Relaxed surfaces of Ge2Sb (R-3m)

Miller indices refer to the conventional cell with roughly a = 4.0 Å, c = 34.2 Å. A slab's termination, or an adsorbate's site, needn't be the most stable one. Unless it was free, the lattice is the bulk crystal's, which may come from another functional.

A (0001) slab (4 Ge and 2 Sb atoms), relaxed in r2SCAN:
6
Lattice="4.0697 0 0 -2.0349 3.5245 0 0 0 22.445" pbc="T T F"
Sb 0 0 7.147
Ge 0 2.35 8.38
Ge 0 2.35 10.829
Ge 2.035 1.175 11.616
Ge 2.035 1.175 14.065
Sb 0 0 15.298
